Relaxed structures: Ti2HgN2

In Ti2HgN2, every N atom was replaced by C or O. Each began in the structure of Ti2HgN2, and the atoms and the lattice relaxed within its symmetry.

Ti2HgC2 (P4mm), held on the lattice of Ti2HgN2, relaxed in PBE (VASP):
{"group": "P4mm", "cell": {"a": 3.905, "c": 5.654}, "sites": [["C", "1a", 0, 0, 0.9705], ["C", "1b", 0.5, 0.5, 0.7237], ["Hg", "1b", 0.5, 0.5, 0.3209], ["Ti", "2c", 0, 0.5, 0.8734]]}
